Relaxed point defects in YSb3Se6 (P21/m)

Each is one defect in a periodic cell, named by the atoms that it adds and removes. Nearby atoms may have rearranged, and its site needn't be the most stable one. Unless it was free, the lattice is the bulk crystal's, which may come from another functional.

Na in place of one Y atom (NaSb18Se36Y5, charge -2), relaxed in r2SCAN+rVV10:
60
Lattice="11.8328 0 0.3566 0 11.8979 0 -2.7823 0 11.7378" pbc="T T T"
Na 2.163 0.996 0.381
Y 2.128 4.925 0.384
Y 2.124 8.967 0.384
Se 4.442 3.032 0.71
Se 4.306 6.934 0.663
Se 4.454 10.835 0.719
Se 11.028 0.995 1.63
Se 11.108 4.937 1.605
Se 11.104 8.943 1.608
Sb 6.456 0.996 2.061
Sb 6.48 4.953 2.07
Sb 6.476 8.925 2.064
Se 1.923 6.949 2.596
Se 1.968 3.033 2.711
Se 8.167 2.979 2.667
Se 8.221 6.935 2.674
Se 1.966 10.856 2.707
Se 8.157 10.901 2.664
Sb -0.5 2.976 3.483
Sb -0.53 6.934 3.514
Sb -0.5 10.896 3.489
Sb 2.823 0.994 4.973
Sb 2.806 4.959 4.996
Sb 2.807 8.922 5.002
Se 0.16 0.988 5.336
Se 6.065 1.005 5.278
Se 6.04 4.944 5.268
Se 6.037 8.957 5.26
Se 0.132 4.985 5.37
Se 0.133 8.89 5.37
Se 8.866 6.954 6.726
Se 2.981 2.985 6.765
Se 8.893 2.971 6.784
Se 2.996 6.94 6.838
Se 2.979 10.9 6.767
Se 8.887 10.93 6.787
Sb 6.219 2.989 7.063
Sb 6.235 6.951 7.054
Sb 6.212 10.91 7.054
Sb 9.551 4.931 8.648
Sb 9.542 8.962 8.638
Sb 9.605 1.001 8.723
Se 0.978 0.993 9.316
Se 0.841 4.938 9.404
Se 0.836 8.947 9.405
Se 7.106 0.99 9.492
Se 7.073 4.984 9.46
Se 7.067 8.904 9.458
Sb 2.577 2.98 10.028
Sb 2.51 6.943 9.972
Sb 2.572 10.902 10.026
Se -2.085 3.029 10.427
Se -2.086 10.868 10.43
Se -2.034 6.943 10.507
Se 4.685 0.994 11.394
Se 4.736 4.994 11.419
Se 4.736 8.897 11.417
Y 6.926 2.968 11.719
Y 6.936 6.943 11.737
Y 6.926 10.913 11.721

Na in place of one Y atom (NaSb18Se36Y5), loosely relaxed in r2SCAN+rVV10:
60
Lattice="11.8328 0 0.3566 0 11.8979 0 -2.7823 0 11.7378" pbc="T T T"
Y 2.132 8.945 0.393
Na 2.497 0.905 0.472
Y 2.117 4.935 0.478
Se 4.476 3.078 0.733
Se 4.322 6.949 0.72
Se 4.502 10.78 0.715
Se 11.184 1.244 1.273
Se 11.111 9.003 1.597
Se 11.078 4.97 1.667
Sb 6.475 4.986 2.043
Sb 6.57 9.001 2.049
Sb 6.455 1.017 2.072
Se 8.169 2.996 2.633
Se 1.913 6.966 2.614
Se 8.284 11.009 2.614
Se 8.24 6.966 2.656
Se 2.036 10.878 2.727
Se 2.014 3.042 2.773
Sb -0.584 6.95 3.379
Sb -0.425 3.036 3.615
Sb -0.362 10.896 3.647
Sb 2.886 0.998 5.006
Sb 2.826 4.971 5.012
Sb 2.847 8.927 5.014
Se 5.969 4.951 5.223
Se 6.069 0.964 5.264
Se 6.124 8.895 5.274
Se 0.226 1.003 5.449
Se 0.1 5.018 5.374
Se 0.15 8.954 5.388
Se 8.822 2.95 6.664
Se 8.852 6.851 6.7
Se 2.993 3.007 6.79
Se 3.062 10.889 6.79
Se 8.935 10.913 6.805
Se 2.961 6.968 6.86
Sb 6.146 2.972 7.016
Sb 6.143 6.918 7.043
Sb 6.212 10.885 7.064
Sb 9.439 4.929 8.398
Sb 9.502 0.936 8.682
Sb 9.579 8.93 8.734
Se 0.929 0.99 9.341
Se 7 0.988 9.418
Se 0.803 8.939 9.421
Se 7.067 8.867 9.424
Se 0.719 4.891 9.464
Se 7.072 4.946 9.461
Sb 2.529 2.982 10.007
Sb 2.428 6.904 10.005
Sb 2.553 10.899 10.003
Se -2.094 10.851 10.373
Se -2.022 6.908 10.519
Se -2.234 2.575 10.931
Se 4.632 0.992 11.382
Se 4.68 5.087 11.376
Se 4.737 8.903 11.38
Y 6.893 10.904 11.615
Y 6.707 3.047 11.654
Y 6.956 6.969 11.733

Na in place of one Y atom (NaSb18Se36Y5), loosely relaxed in HSE06:
60
Lattice="11.8328 0 0.3566 0 11.8979 0 -2.7823 0 11.7378" pbc="T T T"
Y 2.135 8.936 0.401
Na 2.526 0.909 0.476
Y 2.122 4.948 0.485
Se 4.494 3.097 0.74
Se 4.329 6.949 0.721
Se 4.521 10.759 0.719
Se 11.178 1.269 1.245
Se 11.116 8.995 1.59
Se 11.092 4.978 1.656
Sb 6.495 1.016 2.039
Sb 6.513 4.995 2.034
Sb 6.607 8.995 2.031
Se 8.171 2.996 2.612
Se 1.914 6.968 2.602
Se 8.25 6.963 2.631
Se 8.28 11 2.593
Se 2.047 10.869 2.704
Se 2.014 3.056 2.756
Sb -0.562 6.944 3.31
Sb -0.391 3.059 3.589
Sb -0.324 10.881 3.61
Sb 2.873 1.001 5.015
Sb 2.801 4.972 5.03
Sb 2.825 8.931 5.036
Se 6.093 0.966 5.29
Se 0.116 5.025 5.319
Se 5.983 4.953 5.254
Se 6.153 8.903 5.302
Se 0.164 8.964 5.333
Se 0.247 1.003 5.379
Se 8.804 2.957 6.726
Se 8.833 6.836 6.742
Se 2.971 3.002 6.765
Se 2.928 6.969 6.823
Se 3.041 10.897 6.766
Se 8.913 10.913 6.866
Sb 6.167 2.972 7.003
Sb 6.171 6.92 7.021
Sb 6.234 10.891 7.055
Sb 9.396 4.94 8.42
Sb 9.474 0.901 8.712
Sb 9.564 8.934 8.804
Se 0.931 0.988 9.349
Se 7.01 0.982 9.443
Se 0.794 8.934 9.443
Se 7.073 8.866 9.444
Se 0.71 4.89 9.488
Se 7.062 4.954 9.485
Sb 2.491 2.982 10.033
Sb 2.383 6.894 10.027
Sb 2.519 10.894 10.024
Se -2.119 10.843 10.376
Se -2.024 6.927 10.524
Se -2.263 2.543 10.971
Se 4.627 0.994 11.368
Se 4.676 5.09 11.381
Se 4.731 8.895 11.377
Y 6.874 10.891 11.611
Y 6.689 3.048 11.653
Y 6.961 6.973 11.727

Na in place of one Y atom (NaSb18Se36Y5, charge -2), relaxed in HSE06:
60
Lattice="11.8328 0 0.3566 0 11.8979 0 -2.7823 0 11.7378" pbc="T T T"
Na 2.167 0.996 0.378
Y 2.13 4.934 0.378
Y 2.124 8.96 0.381
Se 4.458 3.046 0.718
Se 4.315 6.937 0.67
Se 4.464 10.818 0.722
Se 11.02 0.995 1.622
Se 11.119 4.936 1.599
Se 11.109 8.944 1.6
Sb 6.5 0.991 2.033
Sb 6.532 4.967 2.049
Sb 6.525 8.927 2.047
Se 1.927 6.946 2.576
Se 1.968 3.043 2.685
Se 8.168 2.978 2.652
Se 8.232 6.944 2.665
Se 1.968 10.846 2.681
Se 8.171 10.901 2.658
Sb -0.472 2.968 3.434
Sb -0.468 10.893 3.441
Sb -0.491 6.931 3.477
Sb 2.795 0.992 4.972
Sb 2.783 4.957 5.009
Sb 2.78 8.925 5.012
Se 0.166 0.987 5.282
Se 6.091 1 5.308
Se 6.065 4.947 5.301
Se 0.141 4.985 5.311
Se 0.135 8.887 5.317
Se 6.063 8.956 5.299
Se 2.954 2.976 6.737
Se 2.952 10.905 6.74
Se 2.962 6.942 6.8
Se 8.866 6.958 6.776
Se 8.883 10.926 6.837
Se 8.88 2.973 6.855
Sb 6.243 2.988 7.052
Sb 6.27 6.951 7.05
Sb 6.243 10.911 7.051
Sb 9.524 4.938 8.689
Sb 9.516 8.969 8.676
Sb 9.58 0.996 8.771
Se 0.975 0.99 9.316
Se 0.831 4.937 9.415
Se 0.829 8.947 9.421
Se 7.111 0.998 9.519
Se 7.075 4.982 9.484
Se 7.074 8.901 9.487
Sb 2.533 2.976 10.048
Sb 2.46 6.94 9.994
Sb 2.533 10.903 10.049
Se -2.107 3.036 10.428
Se -2.105 10.86 10.436
Se -2.053 6.947 10.512
Se 4.68 1.002 11.383
Se 4.727 4.992 11.408
Se 4.729 8.896 11.41
Y 6.916 2.975 11.724
Y 6.93 6.938 11.742
Y 6.915 10.911 11.723

Na in place of one Y atom (NaSb18Se36Y5, charge -1, atomic moments summing to 0.7 μB), relaxed in HSE06:
60
Lattice="11.8328 0 0.3566 0 11.8979 0 -2.7823 0 11.7378" pbc="T T T"
Na 2.202 0.99 0.378
Y 2.163 4.923 0.389
Y 2.157 8.964 0.39
Se 4.476 3.05 0.71
Se 4.328 6.94 0.664
Se 4.48 10.826 0.714
Se 11.031 0.998 1.587
Se 11.122 4.936 1.582
Se 11.114 8.946 1.579
Sb 6.495 0.999 2.04
Sb 6.524 8.94 2.05
Sb 6.525 4.96 2.053
Se 8.177 2.982 2.647
Se 1.942 6.943 2.566
Se 8.179 10.919 2.644
Se 1.995 3.03 2.677
Se 8.227 6.952 2.666
Se 1.994 10.851 2.677
Sb -0.433 2.976 3.43
Sb -0.433 10.876 3.434
Sb -0.476 6.926 3.453
Sb 2.799 0.988 4.978
Sb 2.787 4.95 5.008
Sb 2.781 8.92 5.01
Se 0.165 0.984 5.269
Se 6.11 0.997 5.31
Se 6.074 4.945 5.3
Se 0.135 4.983 5.304
Se 0.127 8.891 5.306
Se 6.074 8.949 5.297
Se 2.964 2.976 6.736
Se 2.964 10.899 6.737
Se 2.957 6.937 6.8
Se 8.885 6.948 6.796
Se 8.901 2.981 6.856
Se 8.903 10.914 6.851
Sb 6.251 2.987 7.056
Sb 6.268 6.95 7.053
Sb 6.249 10.909 7.052
Sb 9.481 4.932 8.722
Sb 9.478 8.972 8.713
Sb 9.553 1 8.789
Se 0.964 0.995 9.325
Se 0.81 4.941 9.417
Se 0.808 8.948 9.421
Se 7.084 0.994 9.519
Se 7.037 4.986 9.491
Se 7.037 8.897 9.491
Sb 2.532 2.985 10.033
Sb 2.455 6.945 9.98
Sb 2.529 10.903 10.032
Se -2.115 3.029 10.456
Se -2.059 6.941 10.536
Se -2.116 10.863 10.458
Se 4.659 1.002 11.385
Se 4.711 5 11.413
Se 4.712 8.898 11.412
Y 6.881 2.979 11.714
Y 6.9 6.942 11.745
Y 6.883 10.911 11.712
